Relaxed structures from a DFT study of an O vacancy near the interface of Si4O5N2 on Si(001)

They can include metastable forms and reference structures, such as a clean host or a free molecule. Learned potentials proposed many of the starting structures, and made any amorphous part.

A reaction's end (H9N23O53Si154), relaxed in r2SCAN:
239
Lattice="11.5491 0 0 0 11.5491 0 -0.5436 -0.5228 28.8671" pbc="T T T"
O 10.919 7.282 0.136
O 3.308 11.327 0.321
O 0.405 11.357 0.302
Si 9.308 3.832 0.538
Si 10.31 11.412 0.503
O 5.152 6.029 0.59
Si 4.952 11.254 0.618
Si 2.197 3.566 0.667
Si 4.579 7.542 0.65
Si 5.186 3.282 0.822
Si 9.481 7.446 0.987
Si 2.28 7.597 1.016
Si 1.854 11.359 1.124
Si 9.57 1.79 1.806
O 5.561 8.078 1.836
Si 5.477 5.237 2.033
Si 1.806 5.537 2.032
Si 9.566 9.575 1.961
Si 5.489 1.459 2.134
Si 1.848 1.833 2.243
Si 9.4 5.51 2.205
Si 5.544 9.67 2.284
Si 1.828 9.432 2.384
Si 7.59 1.729 3.262
Si 11.358 1.867 3.414
Si 7.408 5.604 3.402
Si 11.411 5.567 3.43
Si 7.627 9.658 3.39
Si 3.663 5.57 3.512
Si 11.348 9.464 3.52
Si 3.707 1.731 3.639
Si 3.701 9.578 3.744
Si 7.505 3.659 4.736
Si 7.509 7.612 4.7
Si 7.591 -0.057 4.821
Si 11.362 7.507 4.818
Si 11.367 11.459 4.792
Si 3.709 3.696 4.923
Si 11.384 3.712 4.864
Si 3.709 7.525 4.88
Si 3.652 -0.091 5.064
Si 9.412 7.547 6.143
Si 5.67 -0.105 6.236
Si 9.481 -0.089 6.204
Si 1.752 3.697 6.243
Si 5.654 3.687 6.225
Si 9.42 3.714 6.171
Si 1.743 7.548 6.192
Si 5.653 7.57 6.189
Si 1.674 -0.098 6.264
Si 9.424 5.646 7.548
Si 1.713 9.49 7.543
Si 9.448 9.495 7.521
Si 1.73 1.799 7.626
Si 5.638 1.787 7.615
Si 9.458 1.811 7.588
Si 1.751 5.644 7.585
Si 5.657 5.643 7.562
Si 5.628 9.497 7.562
Si 3.685 1.778 8.939
Si 3.704 5.654 8.925
Si 11.36 5.654 8.934
Si 3.655 9.515 8.879
Si 7.545 9.513 8.928
Si 11.362 9.505 8.915
Si 7.547 1.789 8.978
Si 11.37 1.804 8.976
Si 7.541 5.654 8.961
Si -0.17 -0.141 10.326
Si 3.661 -0.149 10.296
Si 7.53 -0.138 10.349
Si -0.169 3.726 10.311
Si 3.69 3.707 10.28
Si 7.535 3.723 10.311
Si -0.169 7.608 10.285
Si 3.665 7.618 10.265
Si 7.538 7.604 10.297
Si 9.47 7.633 11.646
Si 5.586 7.682 11.623
Si 1.766 -0.147 11.706
Si 5.559 -0.138 11.683
Si 9.47 -0.132 11.711
Si 1.773 3.698 11.656
Si 5.601 3.726 11.656
Si 9.456 3.698 11.657
Si 1.752 7.587 11.668
Si 5.534 5.736 12.889
Si 9.512 5.67 12.902
Si 5.558 1.79 13.029
Si 1.761 5.627 12.993
Si 1.745 1.79 13.069
Si 9.45 1.799 13.07
Si 1.804 9.485 13.101
Si 5.61 9.539 13.128
Si 9.463 9.509 13.103
Si 7.524 5.807 14.071
Si -0.176 5.532 14.331
Si 7.481 1.741 14.384
Si 3.667 1.869 14.45
Si 3.682 5.732 14.358
Si -0.141 9.435 14.442
Si -0.18 1.766 14.457
Si 7.555 9.639 14.523
Si 3.708 9.472 14.553
Si 7.316 3.871 15.286
Si 7.52 7.578 15.623
Si -0.058 7.434 15.688
Si -0.193 -0.194 15.804
Si 3.74 -0.064 15.796
Si 3.592 3.864 15.785
Si -0.255 3.673 15.863
Si 3.684 7.512 15.96
Si 7.624 -0.005 16.057
Si 9.053 3.859 16.741
Si 5.62 4.465 16.807
Si 9.482 7.099 16.794
Si 1.752 0.208 16.988
H 1.735 1.703 17.027
Si 5.757 6.821 16.966
Si 1.693 4.441 17.138
Si 1.703 6.995 17.235
Si 5.578 -0.032 17.291
N 9.232 5.437 17.396
Si 9.676 -0.064 17.483
O 8.298 2.758 17.784
O 5.363 10.106 18.167
N 5.639 1.335 18.431
O 6.043 3.95 18.353
O 9.499 10.183 18.444
O 1.898 3.614 18.54
O 6.267 6.981 18.528
N 9.812 7.592 18.451
O 10.205 1.082 18.56
Si 6.896 2.587 18.61
Si 9.66 5.956 18.941
Si 1.83 -0.111 19.296
O 11.05 5.293 19.444
Si 1.772 8.236 19.417
O 3.387 8.631 19.416
Si 9.405 8.904 19.434
Si 4.407 9.901 19.489
N 3.543 -0.146 19.595
H 4.62 4.992 19.621
N 3.856 5.651 19.722
Si 4.52 1.28 19.786
N 1.03 1.409 19.95
H 4.271 6.557 19.888
Si 7.138 7.058 19.893
N 1.147 9.888 19.883
Si 1.886 2.968 20.022
N 7.809 8.651 20.005
Si 10.856 1.251 20.055
O 7.387 2.305 20.118
N 8.447 5.89 20.12
O 1.269 7.033 20.496
N 3.459 2.483 20.564
H 3.376 5.398 20.576
O 7.527 -0.325 20.786
Si 0.395 5.625 20.763
O 10.379 8.959 20.779
O 5.387 9.636 20.753
O 10.623 -0.094 20.91
O 10.14 2.426 20.921
O 1.289 4.232 20.968
H 6.156 6.859 20.958
Si 6.99 9.718 21.043
Si -0.052 10.107 21.119
Si 7.027 1.16 21.233
N 5.347 1.122 21.341
Si 8.991 5.615 21.723
N 10.73 5.839 22.003
H 2.885 0.485 22.086
Si 3.859 1.577 22.069
O 8.604 4.123 22.208
Si 9.232 2.638 22.27
O 7.976 1.615 22.461
O 8.087 6.673 22.553
O 7.278 9.25 22.581
O 0.666 10.302 22.58
Si 7.213 7.799 23.305
O 5.628 7.399 23.361
O 3.931 2.032 23.636
O 10.144 2.457 23.581
H 1.196 4.669 23.734
Si 10.948 6.148 23.691
O 10.789 7.735 24.035
Si 1.034 10.851 24.094
H 7.061 4.368 24.333
N 0.852 5.449 24.281
O 3.225 8.08 24.324
O 2.524 -0.089 24.369
O 9.636 5.526 24.441
O 0.038 0.507 24.497
Si 4.702 7.503 24.686
Si 3.582 1.027 24.912
Si 10.516 1.637 24.917
N 7.825 7.744 24.906
N 0.875 9.466 25.087
N 7.098 4.947 25.16
Si 8.376 6.08 25.303
Si 10.903 8.738 25.314
O 4.926 0.272 25.41
O 4.591 6.023 25.38
O 9.786 9.896 25.424
Si 2.19 8.486 25.527
O 9.249 0.906 25.615
N 5.372 8.621 25.81
Si 1.339 5.529 25.94
O -0.451 2.724 25.955
Si 7.055 8.831 26.023
N 7.277 10.553 26.018
O 3.032 1.934 26.134
Si 5.727 5.139 26.166
O 1.803 7.056 26.193
Si 8.91 11.001 26.244
O 2.465 4.448 26.371
Si 5.937 -0.079 26.648
O 2.946 9.363 26.645
O 10.888 7.888 26.685
N 5.091 3.667 26.789
N 8.863 6.15 26.928
Si 3.397 3.278 27.007
N -0.007 5.228 26.982
Si 4.446 9.103 27.163
O 6.496 1.3 27.3
Si -0.39 3.583 27.321
O 6.291 6.03 27.413
Si 10.457 6.492 27.401
O 7.452 8.378 27.54
O 9.231 10.987 27.837
Si 6.07 2.75 27.929
Si 7.626 6.793 27.938
N 5.093 10.542 27.869
O 0.7 2.833 28.235
O 9.844 3.536 28.225
O 4.379 7.893 28.216
O 7.406 3.457 28.502
H 1.211 7.312 28.528
N 3.181 2.991 28.725

A reaction's end (H9N23O53Si154), relaxed in r2SCAN:
239
Lattice="11.5491 0 0 0 11.5491 0 -0.5436 -0.5228 28.8671" pbc="T T T"
O 10.923 7.312 0.165
O 0.402 11.346 0.296
O 3.313 11.33 0.334
Si 10.307 11.421 0.491
Si 2.192 3.549 0.63
Si 9.301 3.846 0.593
O 5.147 6.019 0.597
Si 4.954 11.256 0.641
Si 4.572 7.529 0.666
Si 5.196 3.277 0.828
Si 9.481 7.451 1.012
Si 2.272 7.586 1.021
Si 1.85 11.349 1.121
Si 9.564 1.786 1.814
O 5.553 8.065 1.853
Si 5.469 5.228 2.04
Si 1.788 5.515 2.009
Si 9.553 9.585 1.958
Si 5.488 1.457 2.145
Si 1.834 1.828 2.223
Si 9.372 5.521 2.241
Si 5.536 9.659 2.294
Si 1.82 9.422 2.38
Si 7.587 1.719 3.265
Si 11.355 1.856 3.41
Si 7.383 5.606 3.423
Si 11.404 5.553 3.425
Si 7.619 9.652 3.39
Si 3.641 5.552 3.5
Si 11.339 9.455 3.511
Si 3.691 1.723 3.628
Si 3.688 9.564 3.742
Si 7.497 3.647 4.735
Si 7.495 7.61 4.705
Si 7.583 -0.068 4.819
Si 11.356 7.495 4.806
Si 11.365 11.445 4.781
Si 3.696 3.682 4.914
Si 11.379 3.699 4.858
Si 3.695 7.507 4.868
Si 3.639 11.447 5.05
Si 9.407 7.527 6.129
Si 9.479 -0.11 6.189
Si 1.744 3.678 6.236
Si 5.643 3.667 6.213
Si 9.415 3.696 6.161
Si 1.734 7.53 6.181
Si 5.636 7.552 6.18
Si 5.656 11.425 6.218
Si 1.666 11.432 6.253
Si 5.648 5.623 7.546
Si 9.419 5.626 7.534
Si 1.709 9.47 7.529
Si 5.614 9.478 7.545
Si 9.447 9.472 7.501
Si 1.724 1.777 7.612
Si 5.626 1.763 7.593
Si 9.456 1.787 7.566
Si 1.744 5.625 7.572
Si 3.679 1.75 8.92
Si 7.54 1.751 8.939
Si 3.698 5.63 8.909
Si 7.534 5.626 8.942
Si 11.354 5.63 8.918
Si 3.647 9.492 8.865
Si 7.54 9.482 8.897
Si 11.358 9.479 8.896
Si 11.364 1.776 8.956
Si 3.662 7.592 10.247
Si -0.174 -0.169 10.304
Si 3.659 -0.174 10.278
Si 7.528 -0.173 10.311
Si -0.175 3.697 10.285
Si 3.686 3.677 10.256
Si 7.527 3.676 10.265
Si -0.172 7.583 10.266
Si 7.534 7.579 10.271
Si 5.569 -0.175 11.65
Si 9.44 3.646 11.609
Si 1.768 3.661 11.627
Si 5.606 3.678 11.616
Si 1.75 7.554 11.648
Si 9.464 7.602 11.62
Si 5.586 7.655 11.599
Si 1.762 -0.178 11.679
Si 9.459 -0.169 11.676
Si 9.486 5.614 12.838
Si 5.555 5.689 12.832
Si 5.57 1.746 12.995
Si 1.739 1.754 13.041
Si 9.444 1.755 13.034
Si 1.759 5.585 12.962
Si 1.803 9.455 13.073
Si 5.613 9.514 13.107
Si 9.453 9.482 13.076
Si 7.525 5.787 14.042
Si -0.213 5.45 14.252
Si 3.716 5.659 14.286
Si -0.192 1.699 14.423
Si 7.487 1.73 14.36
Si 3.675 1.793 14.4
Si -0.145 9.402 14.403
Si 3.707 9.448 14.524
Si 7.554 9.624 14.508
Si 7.334 3.862 15.269
Si -0.102 7.359 15.566
Si 7.537 7.558 15.603
Si 3.639 3.774 15.707
Si -0.19 -0.245 15.796
Si 3.714 -0.1 15.799
Si -0.273 3.602 15.812
Si 3.737 7.45 15.857
Si 7.626 -0.003 16.034
Si 9.065 3.87 16.738
Si 5.628 4.439 16.786
Si 9.499 7.101 16.794
Si 1.732 6.728 16.885
Si 5.775 6.791 16.942
Si 1.73 0.159 17.03
H 1.711 1.658 17.034
Si 1.723 4.292 17.002
Si 5.577 -0.012 17.26
N 9.26 5.442 17.405
Si 9.677 -0.044 17.464
O 8.305 2.769 17.768
O 5.359 10.118 18.123
H 1.518 7.316 18.216
O 6.043 3.954 18.337
N 5.651 1.348 18.409
N 9.805 7.627 18.448
O 10.238 1.137 18.494
O 2.002 3.7 18.518
O 6.254 6.958 18.51
O 9.471 10.231 18.454
Si 6.904 2.599 18.593
Si 9.676 5.988 18.95
O 3.279 8.751 19.34
Si 1.817 -0.038 19.375
Si 9.386 8.943 19.438
Si 4.392 9.945 19.432
O 11.076 5.352 19.45
N 3.551 -0.085 19.569
Si 4.537 1.324 19.772
N 1.028 1.516 19.937
Si 7.118 7.048 19.883
Si 10.848 1.374 20.001
Si 1.925 3.048 20.006
N 7.786 8.649 19.995
O 7.408 2.304 20.093
N 8.459 5.907 20.128
N 1.16 10.086 20.177
Si 2.049 8.57 20.449
O 1.297 7.069 20.484
N 3.482 2.527 20.559
O 5.362 9.664 20.706
O 7.519 -0.328 20.79
Si 0.423 5.688 20.766
O 10.324 9.095 20.805
O 10.519 0.068 20.881
O 10.14 2.565 20.858
O 1.332 4.305 20.946
H 6.126 6.836 20.939
Si 6.961 9.72 21.026
Si 7.048 1.171 21.219
Si -0.185 10.294 21.236
N 5.365 1.155 21.329
Si 9.007 5.643 21.734
N 10.751 5.884 22.013
N 2.601 8.669 22.017
H 2.9 0.522 22.07
Si 3.881 1.615 22.057
Si 9.265 2.67 22.246
O 8.632 4.156 22.255
O 8.015 1.638 22.428
H 3.116 9.461 22.363
O 8.085 6.693 22.561
H 2.808 7.853 22.56
O 7.226 9.25 22.572
O 0.343 10.532 22.763
Si 7.205 7.809 23.318
O 5.622 7.395 23.414
O 10.211 2.401 23.527
O 3.958 2.038 23.633
Si 10.973 6.189 23.702
H 1.241 4.731 23.762
O 10.811 7.774 24.054
Si 0.977 10.939 24.22
H 7.084 4.39 24.345
N 0.88 5.502 24.31
O 2.516 -0.064 24.354
O 9.664 5.561 24.451
O 3.256 8.057 24.462
O 0.105 0.619 24.803
Si 4.738 7.486 24.768
Si 3.586 1.042 24.908
N 7.837 7.76 24.917
Si 10.473 1.7 24.96
N 0.889 9.5 25.145
N 7.131 4.953 25.183
Si 8.4 6.097 25.318
Si 10.907 8.774 25.334
O 4.91 0.265 25.43
O 4.618 6.003 25.432
O 9.796 9.941 25.416
O 9.181 0.942 25.578
Si 2.192 8.52 25.612
N 5.399 8.619 25.865
O 10.899 2.867 25.98
Si 1.353 5.566 25.978
Si 7.08 8.838 26.049
N 7.277 10.558 26.027
O 3.035 1.964 26.118
Si 5.765 5.126 26.2
Si 8.902 11.036 26.232
O 1.79 7.094 26.269
O 2.484 4.48 26.392
Si 5.935 -0.081 26.661
O 10.868 7.935 26.711
O 2.966 9.403 26.707
N 5.113 3.659 26.805
N 8.883 6.161 26.944
Si 3.41 3.292 27.009
N 0.014 5.276 27.023
Si 4.466 9.109 27.207
O 6.5 1.293 27.306
Si -0.407 3.646 27.364
O 6.316 6.022 27.448
Si 10.467 6.532 27.428
O 7.486 8.384 27.562
O 9.241 11.034 27.823
Si 6.092 2.742 27.941
N 5.116 10.546 27.902
Si 7.647 6.796 27.959
O 0.734 2.828 28.158
O 4.386 7.884 28.238
O 9.925 3.643 28.395
O 7.455 3.432 28.47
H 1.213 7.321 28.536
N 3.195 2.98 28.722

A reaction's end (H9N23O53Si154), relaxed in r2SCAN:
239
Lattice="11.5491 0 0 0 11.5491 0 -0.5436 -0.5228 28.8671" pbc="T T T"
O 10.919 7.282 0.137
O 3.308 11.327 0.321
O 0.405 11.357 0.302
Si 9.308 3.832 0.538
Si 10.31 11.412 0.503
O 5.152 6.028 0.59
Si 4.579 7.541 0.65
Si 4.952 11.253 0.618
Si 2.196 3.566 0.667
Si 5.185 3.282 0.822
Si 9.481 7.446 0.987
Si 2.28 7.596 1.016
Si 1.854 11.358 1.124
Si 9.57 1.79 1.806
O 5.561 8.078 1.836
Si 5.477 5.237 2.032
Si 1.806 5.536 2.032
Si 9.566 9.575 1.961
Si 5.489 1.459 2.134
Si 1.848 1.832 2.243
Si 9.4 5.51 2.205
Si 5.544 9.669 2.283
Si 1.828 9.431 2.383
Si 7.59 1.728 3.261
Si 11.358 1.866 3.414
Si 7.408 5.604 3.402
Si 11.411 5.567 3.43
Si 7.626 9.658 3.39
Si 3.663 5.57 3.512
Si 11.348 9.463 3.52
Si 3.707 1.73 3.639
Si 3.701 9.578 3.743
Si 7.505 3.658 4.736
Si 7.509 7.612 4.7
Si 7.59 -0.057 4.821
Si 11.361 7.507 4.818
Si 11.367 11.459 4.792
Si 3.708 3.696 4.923
Si 11.383 3.712 4.864
Si 3.709 7.525 4.88
Si 3.651 -0.091 5.064
Si 9.412 7.547 6.142
Si 5.669 -0.105 6.236
Si 9.481 -0.089 6.204
Si 1.752 3.696 6.243
Si 5.654 3.687 6.225
Si 9.42 3.714 6.171
Si 1.743 7.548 6.191
Si 5.653 7.569 6.189
Si 1.673 -0.098 6.263
Si 9.424 5.646 7.548
Si 1.713 9.49 7.543
Si 9.447 9.495 7.52
Si 1.729 1.799 7.626
Si 5.638 1.787 7.615
Si 9.458 1.811 7.588
Si 1.751 5.644 7.584
Si 5.656 5.643 7.562
Si 5.628 9.497 7.562
Si 3.685 1.778 8.939
Si 3.703 5.654 8.924
Si 11.36 5.654 8.933
Si 3.654 9.515 8.878
Si 7.545 9.513 8.928
Si 11.362 9.505 8.914
Si 7.547 1.789 8.977
Si 11.37 1.804 8.976
Si 7.54 5.654 8.961
Si -0.17 -0.141 10.326
Si 3.661 -0.149 10.295
Si 7.53 -0.138 10.349
Si -0.17 3.726 10.31
Si 3.69 3.707 10.28
Si 7.534 3.723 10.31
Si -0.169 7.608 10.284
Si 3.664 7.618 10.264
Si 7.538 7.604 10.297
Si 9.47 7.633 11.646
Si 5.585 7.682 11.623
Si 1.766 -0.147 11.705
Si 5.559 -0.138 11.682
Si 9.469 -0.132 11.71
Si 1.773 3.698 11.656
Si 5.601 3.726 11.655
Si 9.456 3.699 11.656
Si 1.752 7.587 11.668
Si 5.534 5.736 12.889
Si 9.512 5.67 12.902
Si 5.558 1.79 13.028
Si 1.761 5.627 12.992
Si 1.745 1.79 13.068
Si 9.45 1.798 13.069
Si 1.803 9.485 13.101
Si 5.61 9.539 13.128
Si 9.462 9.509 13.102
Si 7.523 5.807 14.07
Si -0.176 5.532 14.331
Si 7.48 1.741 14.383
Si 3.667 1.869 14.449
Si 3.682 5.732 14.357
Si -0.141 9.435 14.442
Si -0.18 1.766 14.457
Si 7.555 9.639 14.522
Si 3.708 9.473 14.553
Si 7.316 3.871 15.285
Si 7.52 7.579 15.623
Si -0.058 7.434 15.687
Si -0.193 -0.194 15.803
Si 3.74 -0.064 15.796
Si 3.592 3.864 15.784
Si -0.255 3.673 15.863
Si 3.684 7.512 15.96
Si 7.624 -0.005 16.057
Si 9.053 3.859 16.741
Si 5.62 4.465 16.806
Si 9.482 7.099 16.793
Si 1.751 0.209 16.987
H 1.735 1.703 17.026
Si 5.757 6.821 16.966
Si 1.693 4.441 17.137
Si 1.703 6.996 17.235
Si 5.577 -0.032 17.29
N 9.232 5.437 17.395
Si 9.676 -0.064 17.483
O 8.297 2.758 17.783
O 5.363 10.106 18.166
N 5.639 1.335 18.431
O 6.043 3.95 18.352
O 9.499 10.183 18.444
O 1.898 3.613 18.539
O 6.267 6.98 18.528
N 9.813 7.592 18.451
O 10.205 1.083 18.56
Si 6.896 2.587 18.609
Si 9.661 5.956 18.94
Si 1.829 -0.111 19.296
O 11.051 5.293 19.444
Si 1.772 8.236 19.417
O 3.388 8.631 19.416
Si 9.405 8.904 19.434
Si 4.407 9.901 19.489
N 3.543 -0.146 19.595
H 4.619 4.994 19.616
N 3.855 5.651 19.724
Si 4.52 1.28 19.786
N 1.031 1.41 19.949
H 4.27 6.558 19.885
Si 7.139 7.058 19.892
N 1.147 9.887 19.883
Si 1.885 2.968 20.021
N 7.809 8.651 20.005
Si 10.856 1.251 20.055
O 7.387 2.305 20.117
N 8.447 5.89 20.119
O 1.269 7.033 20.496
N 3.459 2.483 20.563
H 3.385 5.398 20.585
O 7.527 -0.325 20.786
Si 0.395 5.626 20.763
O 10.379 8.959 20.779
O 5.387 9.636 20.752
O 10.623 -0.094 20.91
O 10.14 2.426 20.921
O 1.289 4.232 20.968
H 6.157 6.859 20.957
Si 6.99 9.718 21.043
Si -0.052 10.107 21.119
Si 7.027 1.16 21.233
N 5.347 1.122 21.341
Si 8.991 5.615 21.722
N 10.731 5.839 22.003
H 2.884 0.485 22.085
Si 3.858 1.577 22.069
O 8.604 4.123 22.207
Si 9.232 2.638 22.27
O 7.976 1.615 22.461
O 8.088 6.673 22.553
O 7.278 9.25 22.581
O 0.666 10.302 22.58
Si 7.214 7.799 23.305
O 5.629 7.4 23.361
O 3.931 2.032 23.635
O 10.145 2.457 23.58
H 1.195 4.668 23.735
Si 10.949 6.148 23.691
O 10.789 7.735 24.035
Si 1.034 10.851 24.094
H 7.061 4.369 24.332
N 0.852 5.449 24.281
O 3.225 8.08 24.323
O 2.524 -0.089 24.368
O 9.636 5.526 24.44
O 0.038 0.508 24.497
Si 4.702 7.503 24.685
Si 3.582 1.027 24.912
Si 10.516 1.637 24.917
N 7.825 7.744 24.906
N 0.876 9.466 25.087
N 7.099 4.947 25.16
Si 8.376 6.08 25.303
Si 10.903 8.739 25.314
O 4.926 0.272 25.41
O 4.591 6.023 25.379
O 9.786 9.896 25.424
Si 2.19 8.486 25.527
O 9.249 0.906 25.615
N 5.373 8.621 25.81
Si 1.339 5.53 25.94
O -0.45 2.724 25.954
Si 7.055 8.831 26.023
N 7.278 10.554 26.018
O 3.032 1.934 26.134
Si 5.727 5.139 26.166
O 1.803 7.057 26.193
Si 8.911 11.002 26.244
O 2.465 4.448 26.371
Si 5.938 -0.079 26.648
O 2.946 9.363 26.645
O 10.888 7.888 26.685
N 5.091 3.667 26.789
N 8.863 6.151 26.928
Si 3.397 3.278 27.007
N -0.007 5.228 26.982
Si 4.446 9.103 27.163
O 6.496 1.3 27.3
Si -0.39 3.582 27.321
O 6.291 6.03 27.413
Si 10.457 6.492 27.401
O 7.452 8.378 27.54
O 9.231 10.987 27.837
Si 6.069 2.75 27.929
Si 7.626 6.793 27.938
N 5.093 10.542 27.869
O 0.698 2.833 28.236
O 9.842 3.536 28.223
O 4.38 7.892 28.215
O 7.405 3.457 28.503
H 1.212 7.31 28.527
N 3.18 2.99 28.724

A reaction's end (H9N23O53Si154), relaxed in r2SCAN:
239
Lattice="11.5491 0 0 0 11.5491 0 -0.5436 -0.5228 28.8671" pbc="T T T"
O 10.894 7.304 0.17
O 3.302 11.326 0.329
O 0.391 11.35 0.297
Si 10.296 11.423 0.492
Si 2.183 3.558 0.645
Si 9.281 3.852 0.581
O 5.146 6.025 0.591
Si 4.945 11.258 0.626
Si 4.57 7.537 0.653
Si 5.185 3.285 0.82
Si 9.451 7.455 1.01
Si 2.271 7.584 1.014
Si 1.841 11.35 1.118
Si 9.56 1.791 1.81
O 5.559 8.072 1.834
Si 5.467 5.234 2.034
Si 1.79 5.521 2.019
Si 9.551 9.585 1.96
Si 5.488 1.46 2.131
Si 1.837 1.826 2.227
Si 9.367 5.522 2.236
Si 5.54 9.663 2.282
Si 1.821 9.42 2.375
Si 7.587 1.716 3.261
Si 11.356 1.853 3.407
Si 7.383 5.599 3.423
Si 11.403 5.551 3.421
Si 7.619 9.649 3.39
Si 3.649 5.552 3.503
Si 11.343 9.448 3.507
Si 3.7 1.719 3.625
Si 3.696 9.561 3.734
Si 7.506 3.641 4.735
Si 7.505 7.604 4.703
Si 7.593 -0.072 4.818
Si 11.367 7.489 4.803
Si 11.377 11.439 4.774
Si 3.712 3.677 4.914
Si 11.39 3.696 4.854
Si 3.71 7.505 4.867
Si 3.657 11.442 5.048
Si 9.422 7.517 6.126
Si 1.759 3.672 6.232
Si 5.659 3.658 6.219
Si 9.43 3.688 6.159
Si 1.749 7.522 6.178
Si 5.652 7.545 6.182
Si 1.682 11.424 6.246
Si 5.673 11.418 6.223
Si 9.496 11.428 6.182
Si 9.443 5.617 7.534
Si 1.731 9.461 7.525
Si 5.639 9.468 7.548
Si 9.473 9.46 7.495
Si 1.746 1.767 7.606
Si 5.654 1.754 7.603
Si 9.484 1.775 7.558
Si 1.766 5.618 7.572
Si 5.672 5.615 7.551
Si 3.7 1.736 8.919
Si 7.582 1.736 8.942
Si 3.721 5.619 8.911
Si 7.563 5.615 8.945
Si 11.379 5.62 8.921
Si -0.165 9.466 8.894
Si 3.671 9.479 8.863
Si 7.572 9.465 8.892
Si -0.16 1.762 8.952
Si 3.691 7.582 10.249
Si -0.143 -0.182 10.301
Si -0.141 3.681 10.284
Si 3.714 3.663 10.255
Si 7.582 3.663 10.267
Si -0.139 7.573 10.271
Si 7.575 7.568 10.275
Si 3.688 11.36 10.278
Si 7.575 11.353 10.306
Si 5.614 -0.198 11.63
Si 1.797 3.642 11.631
Si 5.65 3.643 11.592
Si 9.492 3.644 11.63
Si 5.623 7.642 11.593
Si 9.505 7.597 11.636
Si 1.789 -0.196 11.68
Si 9.501 -0.194 11.684
Si 1.783 7.542 11.657
Si 5.619 5.653 12.79
Si 9.563 5.618 12.868
Si 1.776 1.732 13.045
Si 5.619 1.714 12.977
Si 9.477 1.734 13.031
Si 1.801 5.567 12.965
Si 1.828 9.443 13.085
Si 5.66 9.504 13.098
Si 9.51 9.465 13.111
Si 7.574 5.766 14.023
Si 3.789 5.589 14.237
Si -0.138 5.474 14.314
Si -0.164 1.664 14.415
Si 3.733 1.729 14.382
Si 7.521 1.712 14.36
Si -0.088 9.378 14.469
Si 3.75 9.446 14.503
Si 7.591 9.631 14.516
Si 7.383 3.847 15.261
Si 7.595 7.546 15.567
Si 3.723 3.703 15.674
Si 0.001 7.359 15.713
Si 3.835 7.412 15.748
Si -0.157 -0.245 15.831
Si 3.744 -0.131 15.827
Si -0.256 3.563 15.79
Si 7.643 0.004 16.056
Si 9.099 3.863 16.75
Si 5.682 4.433 16.775
Si 1.939 6.545 16.842
Si 9.522 7.09 16.803
Si 1.772 4.142 16.914
Si 5.842 6.783 16.903
H 1.775 1.657 17.033
Si 1.762 0.157 17.067
Si 5.595 0.012 17.309
N 9.282 5.432 17.418
Si 9.689 -0.027 17.487
O 8.335 2.769 17.778
O 5.382 10.186 18.226
O 6.096 3.994 18.34
N 5.655 1.408 18.415
H 0.807 8.519 18.369
O 10.247 1.13 18.541
O 2.006 3.728 18.506
O 6.234 6.984 18.493
N 9.713 7.642 18.451
O 9.431 10.246 18.456
Si 6.932 2.623 18.607
N 2.404 6.728 18.581
H 3.413 6.842 18.639
Si 9.641 6.01 18.968
H 2.213 5.853 19.061
Si 1.821 0.003 19.431
O 3.288 8.859 19.393
Si 9.343 8.967 19.447
O 11.078 5.462 19.47
Si 4.377 10.04 19.522
N 3.555 0.012 19.596
Si 1.681 8.402 19.558
Si 4.535 1.415 19.782
Si 7.088 7.071 19.882
N 1.022 1.57 19.965
Si 1.908 3.104 20.017
N 7.747 8.671 20.023
Si 10.849 1.381 20.053
O 7.43 2.32 20.106
N 8.419 5.914 20.135
N 1.197 10.115 20.183
N 3.474 2.612 20.575
O 1.128 7.257 20.712
O 7.492 -0.304 20.804
Si 0.363 5.783 20.835
O 10.324 9.113 20.772
O 5.329 9.709 20.796
O 10.124 2.578 20.889
O 1.332 4.413 20.917
H 6.077 6.844 20.917
O 10.559 0.081 20.956
Si 6.936 9.747 21.067
Si 7.036 1.197 21.235
Si -0.139 10.274 21.219
N 5.356 1.236 21.337
Si 8.947 5.643 21.749
H 2.877 0.587 22.069
Si 3.863 1.671 22.069
N 10.678 5.867 22.052
Si 9.234 2.688 22.268
O 8.561 4.157 22.257
O 7.999 1.64 22.454
O 8.035 6.703 22.562
O 7.236 9.279 22.604
O 0.415 10.43 22.749
Si 7.175 7.829 23.326
O 5.593 7.425 23.378
O 10.171 2.455 23.557
O 3.934 2.077 23.65
Si 10.918 6.175 23.733
H 1.183 4.705 23.759
O 10.778 7.759 24.088
Si 0.967 10.93 24.204
H 7.045 4.399 24.347
N 0.825 5.472 24.313
O 3.193 8.115 24.349
O 2.49 -0.042 24.361
O 9.606 5.549 24.471
O 0.055 0.608 24.722
Si 4.668 7.528 24.702
Si 3.559 1.061 24.91
N 7.8 7.768 24.923
Si 10.454 1.704 24.959
N 7.074 4.975 25.176
N 0.852 9.514 25.157
Si 8.349 6.107 25.328
O 4.89 0.286 25.417
O 4.561 6.048 25.397
Si 10.881 8.779 25.352
O 9.761 9.939 25.425
O 9.167 0.948 25.594
Si 2.167 8.527 25.557
N 5.35 8.638 25.826
O 10.924 2.843 25.991
Si 1.323 5.567 25.967
Si 7.031 8.851 26.041
N 7.248 10.571 26.025
O 3.01 1.969 26.131
Si 5.702 5.165 26.177
O 1.778 7.096 26.217
Si 8.875 11.039 26.237
O 2.451 4.486 26.398
Si 5.908 -0.063 26.649
O 10.848 7.944 26.734
O 2.934 9.395 26.673
N 5.076 3.689 26.797
Si 3.382 3.302 27.012
N -0.015 5.284 27.02
N 8.843 6.178 26.951
Si 4.432 9.118 27.18
O 6.47 1.315 27.293
Si -0.419 3.649 27.365
O 6.269 6.052 27.427
Si 10.434 6.535 27.431
O 7.427 8.401 27.56
O 9.216 11.031 27.829
Si 6.065 2.768 27.924
N 5.085 10.555 27.881
Si 7.601 6.815 27.957
O 0.71 2.845 28.187
O 4.362 7.902 28.227
O 9.891 3.64 28.368
O 7.427 3.451 28.47
H 1.204 7.305 28.528
N 3.178 2.99 28.727
